Relaxed structures from a DFT study of an ordered monolayer of the carboxylic acid C7H6O2 (R-COOH → RCOO* + H*, R = phenyl, H* on a surface anion) on bare anatase TiO2(101)

They can include metastable forms, forms that only their symmetry keeps from distorting, and reference structures, such as a clean host or a free molecule. Many lattices were held, and may come from another functional. Learned potentials proposed many of the starting structures, and made any amorphous part.

A slab (14 C, 12 H, 36 O and 16 Ti atoms), relaxed in rev-vdW-DF2 with the first 12 atoms held:
78
Lattice="1.8875 5.1237 0 -7.5501 0 0 0 0 36" pbc="T T F"
O -3.777 1.525 1
O -0.002 1.525 1
O -5.664 3.627 1.66
O -1.889 3.627 1.66
Ti -3.776 3.12 1.879
Ti -0.001 3.12 1.879
Ti -3.777 0.345 2.408
Ti -0.002 0.345 2.408
O -3.777 5.083 2.402
O -0.002 5.083 2.402
O -3.776 2.171 3.378
O -0.001 2.171 3.378
O -5.662 5.035 4.478
O -1.887 5.034 4.48
Ti -3.774 1.646 5.32
Ti 0.002 1.65 5.326
O -5.66 2.067 5.395
O -1.887 2.067 5.396
O -3.774 3.566 5.981
O 0.002 3.565 5.98
Ti -5.66 3.932 6.071
Ti -1.887 3.926 6.082
O -3.77 0.631 6.889
O 0.004 0.63 6.889
O -5.666 3.548 8.037
O -1.887 3.55 8.044
Ti -3.771 0.231 8.812
Ti 0.004 0.231 8.827
O -5.657 0.624 8.931
O -1.883 0.63 8.934
O -3.772 2.109 9.538
O 0.002 2.102 9.55
Ti -5.658 2.491 9.649
Ti -1.886 2.478 9.678
O -5.656 4.309 10.414
O -1.861 4.317 10.416
O -5.665 2.119 11.595
O -1.915 2.135 11.619
Ti -1.886 4.027 12.337
Ti -5.639 4.008 12.371
O -3.759 4.398 12.441
O 0.016 4.412 12.464
O -3.767 0.711 13.202
O 0.02 0.725 13.178
Ti -5.653 1.197 13.231
Ti -1.874 1.136 13.265
O -5.591 2.929 13.93
O -1.829 2.939 13.944
H -1.263 3.303 14.824
H -4.762 3.369 15.039
O -1.816 0.568 15.223
O -5.632 0.523 15.259
O -0.656 3.669 15.938
O -4.315 3.569 15.971
C -0.116 4.804 16.125
C -3.853 4.779 16.157
H -5.389 2.076 17.293
H -1.564 2.122 17.258
C 0.284 5.111 17.53
C -3.494 5.067 17.568
C -5.281 1.263 18.011
C -1.478 1.304 17.976
H -3.392 2.995 18.121
H 0.36 3.041 18.073
C 0.445 4.061 18.439
C -3.329 4.018 18.479
C -1.247 1.552 19.329
C -5.054 1.519 19.363
H -4.997 2.547 19.709
H -1.177 2.578 19.679
C -3.087 4.281 19.824
C 0.695 4.315 19.784
C -1.106 0.507 20.237
C -4.899 0.475 20.272
H -2.97 3.454 20.528
H 0.804 3.486 20.487
H -4.719 0.689 21.329
H -0.924 0.717 21.295

A slab (14 C, 12 H, 36 O and 16 Ti atoms), relaxed in rev-vdW-DF2 with the first 12 atoms held:
78
Lattice="1.8875 5.1237 0 -7.5501 0 0 0 0 36" pbc="T T F"
O -3.777 1.525 1
O -0.002 1.525 1
O -5.664 3.627 1.66
O -1.889 3.627 1.66
Ti -3.776 3.12 1.879
Ti -0.001 3.12 1.879
Ti -3.777 0.345 2.408
Ti -0.002 0.345 2.408
O -3.777 5.083 2.402
O -0.002 5.083 2.402
O -3.776 2.171 3.378
O -0.001 2.171 3.378
O -5.664 5.033 4.481
O -1.885 5.036 4.477
Ti 0.005 1.647 5.333
Ti -3.776 1.658 5.32
O -5.661 2.067 5.4
O -1.886 2.072 5.39
O -3.775 3.568 5.971
O 0.003 3.564 5.992
Ti -5.662 3.94 6.079
Ti -1.885 3.93 6.062
O -3.765 0.633 6.886
O -0.001 0.628 6.891
O -1.911 3.545 8.03
O -5.64 3.552 8.052
Ti -3.78 0.239 8.803
Ti 0.012 0.211 8.851
O -5.654 0.626 8.937
O -1.884 0.612 8.935
O 0.004 2.114 9.494
O -3.772 2.091 9.576
Ti -1.876 2.469 9.628
Ti -5.661 2.494 9.679
O -5.642 4.317 10.447
O -1.871 4.294 10.392
O -5.766 2.115 11.595
O -1.807 2.144 11.6
Ti -1.869 4.018 12.288
Ti -5.637 3.949 12.446
O -3.756 4.292 12.522
O 0.018 4.395 12.499
O -3.774 0.798 12.718
Ti -5.668 1.13 13.217
Ti -1.946 1.104 13.179
O 0.011 0.64 13.323
O -5.702 2.851 13.953
O -1.733 2.908 13.967
H -1.18 3.007 14.797
O -4.931 0.552 15.022
O -2.653 0.654 15.067
H -5.803 3.301 15.404
C -3.805 0.59 15.634
O -0.411 2.849 16.377
O -5.781 3.488 16.419
C 0.622 3.152 16.994
C -3.859 0.567 17.116
H -5.984 0.187 17.161
H -1.756 0.971 17.348
C -5.088 0.362 17.762
C -2.701 0.796 17.868
C 0.684 3.166 18.484
H -4.738 3.466 18.582
H -1.431 2.882 18.679
C -5.152 0.407 19.151
C -0.489 2.977 19.218
C -5.657 3.367 19.158
C -2.773 0.795 19.26
H -6.116 0.317 19.653
H -1.862 0.903 19.849
C -3.995 0.612 19.902
C -0.453 2.964 20.611
C -5.628 3.397 20.551
H -4.048 0.629 20.994
H -4.678 3.553 21.07
H -1.378 2.819 21.176
C 0.751 3.183 21.283
H 0.777 3.19 22.375

A slab (14 C, 12 H, 36 O and 16 Ti atoms), relaxed in rev-vdW-DF2 with the first 12 atoms held:
78
Lattice="1.8875 5.1237 0 -7.5501 0 0 0 0 36" pbc="T T F"
O -3.777 1.525 1
O -0.002 1.525 1
O -5.664 3.627 1.66
O -1.889 3.627 1.66
Ti -3.776 3.12 1.879
Ti -0.001 3.12 1.879
Ti -3.777 0.345 2.408
Ti -0.002 0.345 2.408
O -3.777 5.083 2.402
O -0.002 5.083 2.402
O -3.776 2.171 3.378
O -0.001 2.171 3.378
O -5.661 5.035 4.478
O -1.887 5.034 4.48
Ti -3.773 1.647 5.322
Ti 0.003 1.651 5.328
O -5.66 2.067 5.396
O -1.886 2.068 5.396
O -3.773 3.567 5.98
O 0.002 3.565 5.979
Ti -5.659 3.935 6.068
Ti -1.886 3.928 6.079
O -3.768 0.63 6.891
O 0.001 0.63 6.89
O -5.662 3.549 8.033
O -1.885 3.548 8.043
Ti -3.77 0.231 8.816
Ti 0.005 0.232 8.832
O -5.656 0.624 8.928
O -1.883 0.626 8.938
O -3.77 2.108 9.537
O 0.003 2.104 9.544
Ti -5.657 2.494 9.638
Ti -1.885 2.482 9.671
O -5.654 4.307 10.415
O -1.87 4.311 10.419
O -5.66 2.108 11.579
O -1.897 2.127 11.62
Ti -1.868 4.014 12.349
Ti -5.645 3.989 12.384
O -3.758 4.375 12.451
O 0.015 4.41 12.454
O -3.76 0.715 13.177
O 0.018 0.698 13.202
Ti -5.665 1.152 13.186
Ti -1.88 1.146 13.261
O -5.663 2.903 13.906
O -1.798 2.932 13.956
H -1.151 3.287 14.838
O -1.852 0.563 15.246
H -5.223 2.82 15.225
O -5.537 0.506 15.257
O -0.479 3.572 15.877
C 0.003 4.734 16.094
O -4.958 2.48 16.197
C -5.166 1.187 16.253
H -3.159 3.664 16.941
H -1.343 1.994 17.327
C 0.522 4.97 17.476
C -4.927 0.595 17.587
C -2.993 4.337 17.783
H 0.622 2.877 17.898
C -1.175 1.135 17.981
C 0.759 3.872 18.309
H -4.745 2.523 18.498
C -4.712 1.454 18.672
C -2.732 3.846 19.06
H -2.689 2.774 19.218
C -0.781 1.304 19.31
C 1.168 4.047 19.627
H -0.655 2.306 19.713
C -4.454 0.956 19.943
C -0.551 0.208 20.137
C -2.516 4.702 20.139
H -6.194 3.177 20.26
H -4.279 1.645 20.775
H -2.3 4.289 21.128
H -0.235 0.357 21.173

A slab (14 C, 12 H, 52 O and 24 Ti atoms), relaxed in rev-vdW-DF2 with the first 18 atoms held:
102
Lattice="-5.6626 -5.1237 0 5.6626 -5.1237 0 0 0 36" pbc="T T F"
O -0.002 -8.722 1
O -1.889 -3.598 1
O 1.886 -3.598 1
O -1.889 -6.62 1.66
O 1.886 -6.62 1.66
O -0.002 -1.496 1.66
Ti -0.001 -7.128 1.879
Ti -1.889 -2.004 1.879
Ti 1.886 -2.004 1.879
Ti -0.002 -9.903 2.408
O -3.777 -5.164 2.402
O -0.002 -5.164 2.402
O 3.773 -5.164 2.402
Ti -1.89 -4.779 2.408
Ti 1.885 -4.779 2.408
O -0.001 -8.077 3.378
O -1.889 -2.953 3.378
O 1.886 -2.953 3.378
O -1.889 -5.208 4.481
O 1.889 -5.212 4.482
O -0.004 -0.088 4.481
Ti 0.001 -8.59 5.321
Ti -1.89 -3.475 5.325
Ti 1.884 -3.465 5.324
O -1.888 -8.177 5.4
O 1.887 -8.17 5.393
O -0.003 -3.047 5.392
O -3.779 -6.679 5.98
O 0.001 -6.678 5.981
O 3.773 -6.675 5.992
Ti -1.888 -6.315 6.082
Ti 1.887 -6.307 6.073
Ti -0.004 -1.187 6.073
O 0.015 -9.612 6.885
O -1.888 -4.48 6.892
O 1.869 -4.487 6.887
O -1.89 -6.686 8.021
O 1.889 -6.684 8.059
O -0.003 -1.561 8.058
Ti 0 -9.995 8.811
Ti -1.89 -4.893 8.826
Ti 1.885 -4.876 8.821
O -3.769 -4.476 8.948
O -0.008 -4.472 8.95
O 3.773 -4.499 8.904
O -0.001 -8.125 9.506
O 1.887 -3.002 9.517
O -1.889 -3.009 9.609
Ti -1.888 -7.769 9.655
Ti 1.887 -7.743 9.674
Ti -0.001 -2.62 9.674
O -1.885 -5.966 10.381
O 1.894 -5.893 10.438
O -0.013 -0.761 10.434
O -1.879 -8.162 11.583
O 1.766 -8.058 11.622
O 0.109 -2.92 11.627
Ti -1.894 -6.328 12.333
Ti -0.024 -1.065 12.341
Ti 1.91 -6.196 12.362
O -3.783 -5.877 12.487
O -0.001 -5.9 12.52
O 3.778 -5.863 12.471
O -1.884 -4.332 12.671
O 1.849 -4.411 13.208
Ti -3.724 -4.017 13.167
Ti -0.077 -4.031 13.165
O 0.029 -9.537 13.255
Ti 3.761 -3.911 13.347
O -1.912 -7.312 13.916
O 1.997 -7.345 13.996
O -0.043 -2.221 14
H 2.58 -7.08 14.789
H -0.643 -2.086 14.774
O -3.029 -4.644 14.98
O -0.756 -4.544 15.028
O 3.747 -4.63 15.176
C -1.892 -4.908 15.507
H 0.066 -8.515 16.024
O 3.672 -6.725 15.974
C 4.071 -5.521 16.047
H -3.626 -6.838 16.188
C -1.894 -5.688 16.766
C 0.142 -9.091 16.949
C -2.88 -6.664 16.967
C 4.985 -5.09 17.137
H -0.143 -4.704 17.553
C -0.911 -5.46 17.739
H 1.729 -7.882 17.76
C 1.061 -8.73 17.932
C -2.87 -7.417 18.138
H 2.043 -3.075 18.286
C -0.597 -0.704 18.328
H -1.232 -1.585 18.45
C -0.938 -6.186 18.927
C -1.911 -7.171 19.123
C -4.538 -4.329 19.125
C 0.285 -0.306 19.329
H -0.183 -6.003 19.696
H -3.819 -4.045 19.898
H -1.908 -7.762 20.042
H 0.342 -0.87 20.263

A slab (14 C, 12 H, 52 O and 24 Ti atoms), relaxed in rev-vdW-DF2 with the first 18 atoms held:
102
Lattice="-9.4376 5.1237 0 -1.8875 -5.1237 0 0 0 36" pbc="T T F"
O -1.889 -3.598 1
O -7.552 1.525 1
O -3.777 1.525 1
O -7.552 -1.496 1.66
O -3.777 -1.496 1.66
O -9.44 3.627 1.66
Ti -5.664 -2.004 1.879
Ti -1.889 -2.004 1.879
Ti -7.551 3.12 1.879
Ti -1.89 -4.779 2.408
O -9.439 -0.04 2.402
O -5.664 -0.04 2.402
O -1.889 -0.04 2.402
Ti -7.552 0.345 2.408
Ti -3.777 0.345 2.408
O -5.664 -2.953 3.378
O -1.889 -2.953 3.378
O -7.552 2.171 3.378
O -7.552 -0.091 4.485
O -3.776 -0.089 4.471
O -9.436 5.032 4.487
Ti -1.882 -3.481 5.323
Ti -7.55 1.644 5.334
Ti -3.783 1.661 5.312
O -3.774 -3.057 5.389
O -9.438 2.07 5.396
O -5.664 2.067 5.402
O -5.665 -1.559 5.975
O -1.884 -1.558 5.984
O -7.55 3.563 5.992
Ti -7.556 -1.183 6.087
Ti -3.772 -1.2 6.053
Ti -9.437 3.927 6.089
O -1.876 -4.493 6.896
O -7.564 0.632 6.896
O -3.77 0.632 6.875
O -3.781 -1.577 8.015
O -7.545 -1.565 8.055
O -9.429 3.549 8.062
Ti -1.874 -4.907 8.82
Ti -3.792 0.261 8.779
Ti -7.542 0.227 8.86
O -1.886 0.619 8.92
O -5.661 0.653 8.911
O -9.434 0.616 8.976
O -1.877 -3.012 9.513
O -5.659 -3.028 9.568
Ti -3.761 -2.655 9.605
O -7.555 2.119 9.554
Ti -9.435 2.474 9.71
Ti -5.664 2.513 9.685
O -7.512 -0.797 10.44
O -3.807 -0.817 10.36
O -9.451 4.317 10.445
O -3.669 -2.971 11.572
O -5.74 2.143 11.603
O -9.462 2.136 11.665
Ti -3.832 -1.085 12.231
Ti -9.441 4.013 12.365
Ti -7.551 -1.164 12.46
O -5.665 -0.817 12.512
O -1.895 -0.765 12.485
O -9.438 -0.692 12.455
O -3.786 0.796 12.715
Ti -3.821 -4.027 13.132
O -1.923 -4.434 13.235
Ti -5.643 1.2 13.248
O -7.512 0.699 13.258
Ti -9.429 1.1 13.316
O -3.776 -2.201 13.931
O -9.382 2.926 14.002
O -5.695 2.88 13.973
H -4.357 -2.088 14.71
H -9.083 3.328 14.919
O -2.599 0.635 15.022
O -9.421 0.446 15.149
O -4.867 0.496 15.065
C -3.704 0.192 15.506
C -9.643 -0.286 16.19
O -8.579 3.885 16.216
H -7.497 1.362 16.351
C -3.613 -0.807 16.607
H -1.451 -0.793 16.621
H -5.757 -1.066 16.761
C -2.351 -1.252 17.032
C -4.78 -1.412 17.107
C -7.745 0.906 17.311
C -8.846 0.043 17.405
C -2.256 -2.307 17.936
C -4.674 -2.464 18.017
H -1.271 -2.671 18.24
H -5.578 -2.949 18.396
C -3.416 -2.918 18.424
C -6.971 1.167 18.441
H -6.109 1.834 18.361
C -9.175 -0.543 18.637
H -8.143 3.904 18.687
H -3.34 -3.761 19.115
C -7.301 0.586 19.667
C -8.408 -0.265 19.766
H -6.694 0.795 20.551
H -8.667 -0.717 20.726

A slab (14 C, 12 H, 52 O and 24 Ti atoms), relaxed in rev-vdW-DF2 with the first 18 atoms held:
102
Lattice="-5.6626 -5.1237 0 5.6626 -5.1237 0 0 0 36" pbc="T T F"
O -0.002 -8.722 1
O -1.889 -3.598 1
O 1.886 -3.598 1
O -1.889 -6.62 1.66
O 1.886 -6.62 1.66
O -0.002 -1.496 1.66
Ti -0.001 -7.128 1.879
Ti -1.889 -2.004 1.879
Ti 1.886 -2.004 1.879
Ti -0.002 -9.903 2.408
O -3.777 -5.164 2.402
O -0.002 -5.164 2.402
O 3.773 -5.164 2.402
Ti -1.89 -4.779 2.408
Ti 1.885 -4.779 2.408
O -0.001 -8.077 3.378
O -1.889 -2.953 3.378
O 1.886 -2.953 3.378
O -1.886 -5.214 4.483
O 1.884 -5.213 4.484
O 0 -0.083 4.47
Ti 0 -8.569 5.325
Ti -1.89 -3.479 5.322
Ti 1.887 -3.486 5.327
O -1.89 -8.174 5.395
O 1.888 -8.176 5.397
O -0.002 -3.055 5.395
O -3.777 -6.677 5.977
O -0.001 -6.68 5.985
O 3.776 -6.679 5.975
Ti 0 -1.18 6.027
Ti -1.898 -6.316 6.084
Ti 1.895 -6.314 6.095
O -0.006 -9.608 6.882
O -1.899 -4.494 6.891
O 1.897 -4.492 6.895
O 1.888 -6.701 8.048
O 0.004 -1.558 8.007
O -1.886 -6.702 8.053
Ti 0.002 -9.973 8.81
Ti -1.895 -4.909 8.821
Ti 1.89 -4.927 8.844
O -3.776 -4.505 8.945
O -0.001 -4.501 8.912
O 3.773 -4.498 8.95
O -1.885 -3.015 9.515
O 1.886 -3.014 9.527
Ti 0 -2.625 9.535
O 0 -8.144 9.559
Ti -1.904 -7.773 9.698
Ti 1.902 -7.767 9.718
O -1.889 -5.934 10.433
O 1.878 -5.947 10.434
O -0.016 -0.819 10.399
O 0.006 -3.009 11.515
O 1.935 -8.159 11.618
O -1.914 -8.129 11.638
Ti 0.006 -1.06 12.313
Ti -1.924 -6.28 12.361
Ti 1.876 -6.345 12.431
O -3.784 -5.925 12.445
O -0.012 -5.894 12.436
O 3.755 -5.879 12.466
Ti -0.008 -3.987 12.99
O 0 -9.543 13.089
O -1.865 -4.464 13.233
O 1.836 -4.435 13.215
Ti 3.737 -4.047 13.302
Ti -3.766 -3.971 13.371
O -0.067 -2.299 13.94
O -1.916 -7.364 14.003
O 1.865 -7.377 13.972
H -0.621 -1.99 14.78
H -2.264 -6.966 14.936
O -3.829 -4.783 15.129
O 3.774 -4.766 15.089
H 1.637 -3.764 15.783
C 3.501 -5.735 15.92
O -1.479 -1.664 15.966
O -2.81 -6.501 16.168
C -3.637 -5.548 16.155
H 0.246 -8.654 16.477
C 1.45 -4.462 16.601
C 2.345 -5.522 16.827
H -0.365 -3.48 17.231
C 0.278 -9.324 17.338
C -4.481 -5.273 17.348
C 0.338 -4.294 17.427
C 2.135 -6.392 17.905
H 2.836 -7.214 18.065
C -0.59 -9.137 18.412
H -1.308 -8.314 18.384
H 1.931 -1.853 18.435
C -4.43 -6.138 18.452
C 0.141 -5.16 18.506
C 1.048 -6.196 18.753
H -0.726 -5.027 19.158
C 5.115 -4.884 19.504
C 0.371 -0.816 19.528
H 0.893 -6.87 19.598
H 4.422 -4.746 20.338
H 0.4 -1.497 20.381

A slab (7 C, 6 H, 34 O and 16 Ti atoms), relaxed in rev-vdW-DF2 with the first 12 atoms held:
63
Lattice="1.8875 5.1237 0 -7.5501 0 0 0 0 36" pbc="T T F"
O -3.777 1.525 1
O -0.002 1.525 1
O -5.664 3.627 1.66
O -1.889 3.627 1.66
Ti -3.776 3.12 1.879
Ti -0.001 3.12 1.879
Ti -3.777 0.345 2.408
Ti -0.002 0.345 2.408
O -3.777 5.083 2.402
O -0.002 5.083 2.402
O -3.776 2.171 3.378
O -0.001 2.171 3.378
O -5.663 5.033 4.484
O -1.883 5.037 4.477
Ti 0.007 1.644 5.335
Ti -3.778 1.661 5.314
O -5.66 2.067 5.401
O -1.886 2.073 5.39
O -3.775 3.569 5.97
O 0.005 3.564 5.997
Ti -5.662 3.942 6.087
Ti -1.883 3.926 6.062
O -3.769 0.638 6.885
O -0.004 0.627 6.893
O -1.907 3.549 8.024
O -5.627 3.554 8.061
Ti -3.789 0.257 8.787
Ti 0.017 0.212 8.863
O -5.656 0.637 8.939
O -1.887 0.618 8.934
O 0.01 2.125 9.485
O -3.773 2.092 9.601
Ti -1.869 2.466 9.62
Ti -5.663 2.513 9.699
O -1.911 4.3 10.374
O -5.659 4.325 10.455
O -5.784 2.13 11.626
O -1.737 2.144 11.59
Ti -1.939 4.058 12.244
Ti -5.67 3.936 12.5
O -3.789 4.326 12.502
O -0.009 4.37 12.524
O -3.786 0.806 12.727
Ti -1.905 1.099 13.146
O -0.002 0.678 13.349
Ti -5.655 1.176 13.266
O -1.955 2.937 13.94
O -5.643 2.858 13.999
H -2.638 3.052 14.631
O -2.595 0.612 15.036
O -4.865 0.465 15.071
C -3.699 0.164 15.51
H 0.399 4.016 16.372
C -1.73 4.279 16.604
C -0.497 3.676 16.896
H -3.858 4.284 16.97
C -2.903 3.819 17.226
C -0.444 2.611 17.792
H 0.511 2.119 17.993
C -2.839 2.759 18.129
C -1.612 2.149 18.406
H -3.752 2.393 18.606
H -1.57 1.3 19.092

A slab (7 C, 6 H, 34 O and 16 Ti atoms), relaxed in rev-vdW-DF2 with the first 12 atoms held:
63
Lattice="1.8875 5.1237 0 -7.5501 0 0 0 0 36" pbc="T T F"
O -3.777 1.525 1
O -0.002 1.525 1
O -5.664 3.627 1.66
O -1.889 3.627 1.66
Ti -3.776 3.12 1.879
Ti -0.001 3.12 1.879
Ti -3.777 0.345 2.408
Ti -0.002 0.345 2.408
O -3.777 5.083 2.402
O -0.002 5.083 2.402
O -3.776 2.171 3.378
O -0.001 2.171 3.378
O -5.661 5.032 4.485
O -1.886 5.036 4.472
Ti 0.004 1.634 5.33
Ti -3.777 1.668 5.331
O -5.663 2.065 5.399
O -1.885 2.068 5.392
O -3.773 3.563 5.977
O 0.001 3.567 5.983
Ti -1.879 3.942 6.03
Ti -5.668 3.93 6.093
O -3.779 0.626 6.887
O 0.002 0.623 6.898
O -5.654 3.529 8.047
O -1.889 3.542 8.018
Ti -3.788 0.237 8.826
Ti 0.006 0.167 8.845
O -1.887 0.601 8.923
O -5.665 0.587 8.953
O -3.774 2.082 9.534
O 0.002 2.09 9.518
Ti -1.869 2.477 9.551
Ti -5.675 2.452 9.723
O -5.679 4.269 10.442
O -1.889 4.277 10.421
O -1.855 2.069 11.534
O -5.677 2.038 11.617
Ti -5.674 3.849 12.431
Ti -1.951 3.989 12.351
O -3.787 4.273 12.467
O -0.014 4.294 12.474
Ti -1.863 1.078 13.008
O -3.759 0.617 13.191
O -0.031 0.633 13.21
Ti -5.688 1.098 13.391
O -1.955 2.749 13.966
O -5.674 2.812 13.975
H -2.488 3.062 14.823
O -5.697 0.282 15.145
H -0.296 1.252 15.824
C -4.131 4.363 15.864
O -3.372 3.367 15.969
C -0.647 0.377 16.373
C -5.45 4.402 16.545
H -2.604 1.202 16.768
C -1.935 0.349 16.911
C -5.878 3.291 17.287
H -5.208 2.436 17.394
C -0.47 4.358 17.642
C 0.395 3.278 17.843
H -1.482 4.327 18.052
H 0.06 2.411 18.416

A slab (7 C, 6 H, 34 O and 16 Ti atoms), relaxed in rev-vdW-DF2 with the first 12 atoms held:
63
Lattice="1.8875 5.1237 0 -7.5501 0 0 0 0 36" pbc="T T F"
O -3.777 1.525 1
O -0.002 1.525 1
O -5.664 3.627 1.66
O -1.889 3.627 1.66
Ti -3.776 3.12 1.879
Ti -0.001 3.12 1.879
Ti -3.777 0.345 2.408
Ti -0.002 0.345 2.408
O -3.777 5.083 2.402
O -0.002 5.083 2.402
O -3.776 2.171 3.378
O -0.001 2.171 3.378
O -5.662 5.037 4.475
O -1.887 5.033 4.488
Ti -3.768 1.643 5.337
Ti -0.003 1.664 5.316
O -5.66 2.073 5.387
O -1.885 2.068 5.403
O -3.77 3.565 5.992
O 0 3.568 5.978
Ti -5.657 3.928 6.055
Ti -1.888 3.943 6.092
O -3.775 0.629 6.898
O 0.012 0.635 6.881
O -5.677 3.548 8.021
O -1.872 3.553 8.067
Ti -0.012 0.253 8.786
Ti -3.757 0.204 8.87
O -5.658 0.611 8.938
O -1.881 0.631 8.935
O -3.767 2.115 9.519
O 0 2.094 9.561
Ti -5.648 2.464 9.609
Ti -1.885 2.5 9.708
O -5.672 4.303 10.378
O -1.843 4.315 10.466
O -5.614 2.144 11.574
O -1.967 2.108 11.626
Ti -5.674 4.024 12.245
Ti -1.865 3.926 12.497
O -3.757 4.413 12.452
O 0.028 4.234 12.598
O -0.014 0.799 12.747
Ti -5.73 1.091 13.149
O -3.761 0.645 13.325
Ti -1.9 1.159 13.287
O -2.036 2.847 13.998
O -5.383 2.913 13.952
H -4.478 3.002 14.325
O -6.381 0.561 15.021
O -1.103 0.522 15.072
C 0.045 0.168 15.511
H -0.152 3.961 16.571
C -5.575 4.318 16.632
H -3.431 4.436 16.847
C 0.793 3.685 17.045
C -4.344 3.944 17.191
C 0.846 2.679 18.006
C -4.299 2.939 18.155
H -0.07 2.166 18.31
C -5.477 2.303 18.56
H -3.34 2.639 18.584
H -5.438 1.502 19.302
